Relaxed surfaces of ZrTi3 (P6/mmm)

Miller indices refer to the conventional cell with roughly a = 9.4 Å, c = 3.0 Å. A slab's termination, or an adsorbate's site, needn't be the most stable one. Unless it was free, the lattice is the bulk crystal's, which may come from another functional.

A (10-10) slab (18 Ti and 6 Zr atoms, net moment 2.4 μB), relaxed in r2SCAN with the first 10 atoms held:
24
Lattice="2.9279 0 0 0 9.4869 0 0 0 31.3621" pbc="T T F"
Ti 1.464 4.743 12.838
Ti 1.464 0 12.908
Zr 0 2.372 14.277
Zr 0 7.115 14.277
Ti 1.464 4.743 15.646
Ti 1.464 0 15.716
Ti 1.464 2.311 17.05
Ti 1.464 7.176 17.05
Ti 0 0 18.385
Zr 0 4.743 18.385
Ti 2.927 4.743 7.528
Ti 1.462 2.739 8.834
Ti 1.462 6.748 8.834
Zr 2.927 0 10.141
Ti 2.926 4.743 10.286
Ti 1.464 2.373 11.459
Ti 1.464 7.114 11.459
Ti 1.463 2.235 19.832
Ti 1.463 7.252 19.832
Ti 1.459 4.743 20.988
Ti 2.922 0 21.138
Zr 2.925 2.709 22.5
Zr 2.925 6.778 22.5
Ti 1.459 0 23.425

A (10-10) slab (18 Ti and 6 Zr atoms, net moment 1.2 μB), relaxed in r2SCAN with the first 8 atoms held:
24
Lattice="2.9279 0 0 0 9.4869 0 0 0 30.0625" pbc="T T F"
Ti 1.464 4.743 12.908
Ti 1.464 0 12.977
Zr 0 2.372 14.347
Zr 0 7.115 14.347
Ti 1.464 4.743 15.716
Ti 1.464 0 15.786
Ti 1.464 2.311 17.12
Ti 1.464 7.176 17.12
Ti 1.464 0.313 7.667
Ti 1.464 4.438 7.809
Ti 1.464 7.036 8.837
Ti 0 2.414 9.024
Ti 0 4.872 10.208
Zr 0 9.358 10.185
Ti 1.464 2.437 11.533
Ti 1.464 7.056 11.597
Zr 0 4.743 18.436
Ti 0 9.485 18.421
Ti 1.464 2.324 19.859
Ti 1.464 7.161 19.857
Ti 1.464 4.742 21.145
Ti 1.464 9.485 21.07
Zr 0 2.379 22.403
Zr 0 7.103 22.4

A (11-20) slab (27 Ti and 9 Zr atoms, net moment 0.9 μB), relaxed in r2SCAN with the first 12 atoms held:
36
Lattice="2.9279 0 0 0 16.4319 0 0 0 26.919" pbc="T T F"
Ti 0 0 12.243
Ti 1.464 2.669 12.243
Ti 1.464 5.477 12.243
Zr 0 8.216 12.243
Ti 1.464 10.955 12.243
Ti 1.464 13.763 12.243
Ti 1.464 1.334 14.555
Zr 0 4.108 14.615
Zr 0 12.324 14.615
Ti 1.464 15.097 14.555
Ti 1.464 6.881 14.676
Ti 1.464 9.55 14.676
Ti 1.464 2.717 7.546
Ti 1.464 13.644 7.495
Zr 0 0.013 7.564
Ti 1.464 5.531 7.566
Ti 1.464 10.879 7.554
Ti 0 8.193 7.789
Zr 0 4.069 9.797
Ti 1.464 6.845 9.824
Ti 1.464 9.566 9.825
Zr 0 12.349 9.807
Ti 1.464 1.322 9.903
Ti 1.464 15.106 9.858
Zr 0 0.013 17.035
Ti 1.464 2.761 17.015
Ti 1.464 5.509 17.045
Ti 0 8.221 17.021
Ti 1.464 10.923 17.044
Ti 1.464 13.671 17.02
Ti 1.464 6.907 19.197
Ti 1.464 9.491 19.207
Ti 1.464 1.38 19.304
Zr 0 4.086 19.295
Zr 0 12.303 19.301
Ti 1.464 15.057 19.288

A (20-21) slab (45 Ti and 15 Zr atoms), relaxed in r2SCAN:
60
Lattice="9.4869 0 0 4.7435 10.0892 0 0 0 25.3722" pbc="T T F"
Ti 6.915 10.003 7.639
Ti 12.059 10.003 7.639
Ti 9.487 4.686 7.724
Ti 4.743 4.773 7.66
Zr 4.743 1.629 7.938
Zr 7.12 6.673 7.878
Zr 11.853 6.673 7.878
Ti 9.487 1.712 8.179
Ti 9.487 8.677 8.348
Ti 2.296 3.599 8.438
Ti 7.191 3.599 8.438
Ti 4.743 8.679 8.36
Ti 4.743 6.466 9.847
Ti 2.348 1.479 9.94
Ti 7.139 1.479 9.94
Ti 9.487 6.404 9.909
Zr 4.743 3.348 10.304
Zr 7.129 8.405 10.256
Zr 11.845 8.405 10.256
Ti 9.487 3.349 10.358
Ti 4.743 0.311 10.685
Ti 9.487 0.356 10.695
Ti 7.164 5.334 10.68
Ti 11.81 5.334 10.68
Ti 2.312 3.194 12.309
Ti 7.175 3.194 12.309
Ti 9.487 8.13 12.29
Ti 4.743 8.176 12.272
Zr 2.372 0.053 12.686
Zr 7.115 0.053 12.686
Zr 4.743 5.098 12.686
Ti 9.487 5.098 12.686
Ti 4.743 2.021 13.101
Ti 9.487 2.066 13.082
Ti 7.175 7.002 13.063
Ti 11.799 7.002 13.063
Ti 2.323 4.863 14.693
Ti 7.164 4.863 14.693
Ti 9.487 9.84 14.678
Ti 4.743 9.885 14.688
Ti 9.487 6.846 15.015
Zr 2.358 1.791 15.116
Zr 7.129 1.791 15.116
Zr 4.743 6.848 15.068
Ti 7.139 8.717 15.432
Ti 11.835 8.717 15.432
Ti 4.743 3.73 15.526
Ti 9.487 3.792 15.464
Ti 7.191 6.597 16.934
Ti 11.782 6.597 16.934
Ti 4.743 1.516 17.013
Ti 9.487 1.519 17.024
Ti 9.487 8.484 17.194
Zr 4.743 8.566 17.434
Zr 2.367 3.523 17.494
Zr 7.12 3.523 17.494
Ti 9.487 5.51 17.649
Ti 2.572 0.193 17.733
Ti 6.915 0.193 17.733
Ti 4.743 5.423 17.713

A (40-41) slab (63 Ti and 21 Zr atoms), relaxed in r2SCAN:
84
Lattice="9.4869 0 0 4.7435 14.3059 0 0 0 25.7635" pbc="T T F"
Ti 4.743 14.047 7.68
Ti 9.487 14.03 7.68
Ti 7.33 7.076 7.793
Ti 11.644 7.076 7.793
Zr 4.743 4.72 7.892
Zr 7.15 11.71 7.899
Zr 11.824 11.71 7.899
Ti 2.336 2.8 8.11
Ti 7.151 2.8 8.11
Ti 9.487 4.819 8.146
Ti 4.743 9.775 8.197
Ti 9.487 9.675 8.275
Ti 4.743 2.045 9.286
Ti 9.487 2.078 9.312
Zr 7.108 14.264 9.439
Zr 11.866 14.264 9.439
Zr 4.743 7.13 9.523
Ti 7.179 9.17 9.474
Ti 11.795 9.17 9.474
Ti 2.327 5.232 9.727
Ti 7.16 5.232 9.727
Ti 9.487 7.184 9.657
Ti 4.743 12.228 9.685
Ti 9.487 12.217 9.739
Ti 4.743 4.425 10.879
Ti 9.487 4.481 10.946
Ti 7.17 11.564 10.942
Ti 11.804 11.564 10.942
Zr 2.36 2.383 11.184
Zr 7.127 2.383 11.184
Zr 4.743 9.526 11.302
Ti 9.487 9.546 11.326
Ti 4.743 0.343 11.427
Ti 9.487 0.378 11.395
Ti 7.171 7.594 11.515
Ti 11.802 7.594 11.515
Ti 4.743 6.807 12.618
Ti 7.18 13.919 12.598
Ti 11.794 13.919 12.598
Ti 9.487 6.866 12.652
Zr 2.372 4.831 12.882
Zr 7.115 4.831 12.882
Zr 4.743 11.984 12.882
Ti 9.487 11.984 12.882
Ti 4.743 2.795 13.112
Ti 9.487 2.854 13.146
Ti 7.179 10.048 13.167
Ti 11.794 10.048 13.167
Ti 2.428 2.067 14.249
Ti 7.059 2.067 14.249
Ti 9.487 9.318 14.338
Ti 4.743 0.115 14.439
Ti 4.743 9.283 14.369
Zr 9.487 0.136 14.462
Zr 7.103 7.278 14.581
Zr 11.87 7.278 14.581
Ti 4.743 5.18 14.818
Ti 7.17 12.403 14.823
Ti 11.804 12.403 14.823
Ti 9.487 5.235 14.885
Ti 2.416 4.428 16.038
Ti 7.071 4.428 16.038
Ti 9.487 11.75 16.027
Ti 4.743 2.476 16.108
Ti 4.743 11.739 16.079
Zr 9.487 2.53 16.241
Ti 2.436 0.491 16.29
Ti 7.051 0.491 16.29
Zr 7.108 9.703 16.325
Zr 11.866 9.703 16.325
Ti 4.743 7.584 16.453
Ti 9.487 7.616 16.478
Ti 9.487 14.292 17.49
Ti 4.743 4.843 17.619
Ti 4.743 14.191 17.568
Ti 2.409 6.861 17.654
Ti 7.078 6.861 17.654
Zr 9.487 4.941 17.873
Zr 7.151 12.257 17.866
Zr 11.823 12.257 17.866
Ti 2.587 2.584 17.973
Ti 6.9 2.584 17.973
Ti 4.743 9.922 18.086
Ti 9.487 9.935 18.085

A (11-21) slab (45 Ti and 15 Zr atoms, net moment 2.3 μB), relaxed in r2SCAN with the first 24 atoms held:
60
Lattice="9.9285 0 0 -3.6691 9.2256 0 0 0 26.2433" pbc="T T F"
Ti 2.159 0.805 11.205
Ti -0.05 2.303 11.205
Ti 2.59 3.818 11.237
Zr 5.72 8.431 11.237
Ti 5.231 5.332 11.269
Ti 3.022 6.831 11.269
Ti 7.554 1.379 12.483
Ti 5.231 2.956 12.483
Zr 7.986 4.454 12.483
Ti 0.813 5.952 12.483
Ti -1.511 7.529 12.483
Zr 1.187 9.067 12.483
Zr 0.324 0.478 13.729
Ti 3.022 2.077 13.697
Ti 0.813 3.576 13.697
Ti 3.454 5.09 13.729
Ti 6.094 6.605 13.76
Ti 3.885 8.103 13.76
Zr 5.72 1.114 14.974
Ti 8.418 2.651 14.974
Ti 6.094 4.228 14.974
Zr -1.079 5.727 14.974
Ti 1.677 7.225 14.974
Ti -0.647 8.802 14.974
Zr 6.24 1.901 7.524
Zr -0.544 6.516 7.526
Ti 6.757 5.003 7.597
Ti 2.17 8.115 7.614
Ti 3.541 0.489 7.664
Ti -0.869 3.512 7.66
Zr 4.847 7.088 8.683
Ti 8.913 1.022 8.809
Ti 4.389 3.986 8.832
Ti 2.075 5.561 8.841
Ti -2.333 8.664 8.818
Ti 1.701 2.543 8.909
Ti 6.668 0.069 9.961
Ti 4.39 1.665 10.017
Zr 7.092 3.137 9.98
Ti -0.069 4.699 10.017
Ti -2.391 6.226 9.959
Zr 0.304 7.752 9.983
Ti 8.42 0.165 16.2
Zr 1.218 1.788 16.233
Ti 3.888 3.348 16.172
Ti 1.684 4.852 16.192
Ti 4.331 6.381 16.171
Ti -2.957 7.875 16.186
Ti 6.926 5.539 17.348
Ti 3.861 0.913 17.419
Ti -0.566 3.927 17.429
Ti 2.607 8.47 17.371
Zr 6.655 2.419 17.505
Zr -0.212 7.073 17.516
Ti 5.137 7.565 18.416
Ti 4.683 4.624 18.47
Ti 2.515 6.084 18.506
Ti 9.219 1.339 18.588
Ti -2.248 9.11 18.568
Zr 2.057 3.058 18.685

A (10-11) slab (72 Ti and 24 Zr atoms), relaxed in r2SCAN:
96
Lattice="9.4869 0 0 0 17.4441 0 0 0 26.0319" pbc="T T F"
Zr 4.743 17.152 7.669
Ti 0 17.359 7.918
Ti 4.743 2.923 8.132
Ti 0 2.99 8.191
Ti 0 11.816 8.205
Ti 4.743 12.547 8.163
Ti 2.319 1.685 8.585
Ti 7.168 1.685 8.585
Ti 2.8 10.677 8.609
Ti 6.687 10.677 8.609
Zr 2.221 13.785 8.712
Zr 7.266 13.785 8.712
Zr 2.408 4.756 8.842
Zr 7.079 4.756 8.842
Ti 2.431 7.965 9.507
Ti 7.056 7.965 9.507
Ti 2.341 16.709 9.487
Ti 7.146 16.709 9.487
Ti 0 6.508 9.845
Ti 4.743 6.631 9.756
Ti 4.743 15.265 9.795
Ti 0 15.411 9.894
Zr 0 9.652 10.102
Ti 0 0.943 10.329
Zr 4.743 0.895 10.313
Ti 4.743 9.701 10.32
Ti 4.743 4.052 10.699
Ti 4.743 12.661 10.743
Ti 0 12.781 10.682
Ti 0 3.971 10.75
Ti 2.367 11.488 11.089
Ti 7.12 11.488 11.089
Ti 2.339 2.743 11.205
Ti 7.148 2.743 11.205
Zr 2.395 5.803 11.616
Zr 7.092 5.803 11.616
Zr 2.376 14.56 11.618
Zr 7.111 14.56 11.618
Ti 2.421 8.952 12.083
Ti 7.066 8.952 12.083
Ti 2.313 0.251 12.19
Ti 7.174 0.251 12.19
Ti 0 7.63 12.487
Ti 4.743 7.67 12.517
Ti 4.743 16.33 12.591
Ti 0 16.395 12.593
Zr 0 10.669 12.944
Ti 4.743 10.677 12.973
Ti 0 1.977 13.058
Zr 4.743 1.985 13.087
Ti 4.743 13.703 13.438
Ti 0 13.767 13.439
Ti 0 4.984 13.514
Ti 4.743 5.024 13.544
Ti 2.431 12.403 13.841
Ti 7.056 12.403 13.841
Ti 2.322 3.702 13.948
Ti 7.165 3.702 13.948
Zr 2.349 6.851 14.415
Zr 7.138 6.851 14.415
Zr 2.369 15.538 14.412
Zr 7.118 15.538 14.412
Ti 2.404 9.91 14.826
Ti 7.083 9.91 14.826
Ti 2.376 1.166 14.941
Ti 7.11 1.166 14.941
Ti 0 8.602 15.332
Ti 4.743 8.683 15.281
Ti 4.743 17.317 15.349
Ti 0 17.437 15.289
Ti 0 2.953 15.712
Ti 4.743 11.711 15.702
Zr 0 11.759 15.718
Zr 4.743 3.001 15.928
Ti 4.743 14.688 16.139
Ti 4.743 6.145 16.187
Ti 0 14.832 16.233
Ti 0 6.023 16.274
Ti 2.312 4.688 16.524
Ti 7.175 4.688 16.524
Ti 2.403 13.389 16.543
Ti 7.084 13.389 16.543
Zr 2.335 7.898 17.189
Zr 7.151 7.898 17.189
Zr 2.521 16.314 17.317
Zr 6.966 16.314 17.317
Ti 1.943 1.977 17.423
Ti 7.543 1.977 17.423
Ti 2.424 10.969 17.446
Ti 7.063 10.969 17.446
Ti 4.743 0.837 17.825
Ti 4.743 9.664 17.841
Ti 0 0.107 17.869
Ti 0 9.731 17.9
Ti 4.743 12.738 18.113
Zr 0 12.947 18.361

A (21-30) slab (36 Ti and 12 Zr atoms), relaxed in r2SCAN with the first 20 atoms held:
48
Lattice="2.9279 0 0 0 25.1001 0 0 0 26.9169" pbc="T T F"
Ti 1.464 15.308 11.11
Ti 1.464 2.666 11.189
Ti 1.464 12.55 11.64
Ti 1.464 0.046 11.693
Zr 0 9.861 12.158
Zr 0 22.411 12.158
Ti 1.464 19.676 12.623
Ti 1.464 7.171 12.676
Ti 1.464 17.055 13.127
Ti 1.464 4.414 13.206
Ti 0 1.793 13.711
Zr 0 14.343 13.711
Ti 1.464 24.272 14.215
Ti 1.464 11.631 14.294
Ti 1.464 21.514 14.746
Ti 1.464 9.01 14.798
Zr 0 6.275 15.263
Zr 0 18.825 15.263
Ti 1.464 3.54 15.728
Ti 1.464 16.136 15.781
Zr 0 21.656 7.754
Ti 0 8.841 7.914
Ti 1.464 6.345 8.008
Ti 1.464 18.898 8.182
Ti 1.464 3.569 8.615
Ti 1.464 16.264 8.719
Zr 0 0.885 9.079
Zr 0 13.482 9.122
Ti 1.464 10.743 9.567
Ti 1.464 23.324 9.657
Ti 1.464 8.086 10.094
Ti 1.464 20.608 10.071
Zr 0 5.362 10.547
Ti 0 17.92 10.585
Ti 1.464 0.93 16.233
Ti 1.464 13.412 16.345
Ti 0 10.705 16.859
Zr 0 23.294 16.885
Ti 1.464 8.101 17.25
Ti 1.464 20.589 17.288
Ti 1.464 5.44 17.821
Ti 1.464 17.931 17.815
Zr 0 2.687 18.25
Zr 0 15.229 18.262
Ti 1.464 0.024 18.799
Ti 1.464 12.445 18.756
Ti 1.464 9.834 19.141
Ti 1.464 22.38 19.278

A (0001) slab (36 Ti and 12 Zr atoms, net moment 1.1 μB), relaxed in r2SCAN with the first 24 atoms held:
48
Lattice="9.4869 0 0 -4.7435 8.2159 0 0 0 25.2475" pbc="T T F"
Ti 0 0 10.428
Zr 4.743 0 10.428
Zr -2.372 4.108 10.428
Zr 2.372 4.108 10.428
Ti 2.311 1.334 11.892
Ti 7.176 1.334 11.892
Ti 0 2.669 11.892
Ti 4.743 2.739 11.892
Ti 0 5.477 11.892
Ti 4.743 5.547 11.892
Ti -2.432 6.881 11.892
Ti 2.432 6.881 11.892
Ti 0 0 13.356
Zr 4.743 0 13.356
Zr -2.372 4.108 13.356
Zr 2.372 4.108 13.356
Ti 2.311 1.334 14.82
Ti 7.176 1.334 14.82
Ti 0 2.669 14.82
Ti 4.743 2.739 14.82
Ti 0 5.477 14.82
Ti 4.743 5.547 14.82
Ti -2.432 6.881 14.82
Ti 2.432 6.881 14.82
Zr -2.348 4.122 7.532
Zr 2.348 4.122 7.532
Zr 0 8.188 7.532
Ti 0 0 7.846
Ti 4.743 2.739 8.929
Ti 0 5.477 8.945
Ti 2.367 1.366 9.006
Ti 7.12 1.366 9.006
Ti 0 2.718 8.995
Ti 4.743 5.483 9.006
Ti -2.39 6.857 8.995
Ti 2.39 6.857 8.995
Ti 0 0 16.246
Zr -2.37 4.109 16.399
Zr 2.37 4.109 16.399
Zr 0 8.213 16.399
Ti 2.298 1.327 17.497
Ti 7.189 1.327 17.497
Ti 0 2.646 17.493
Ti 4.743 5.563 17.497
Ti -2.452 6.893 17.493
Ti 2.452 6.893 17.493
Ti 4.743 2.739 17.618
Ti 0 5.477 17.632
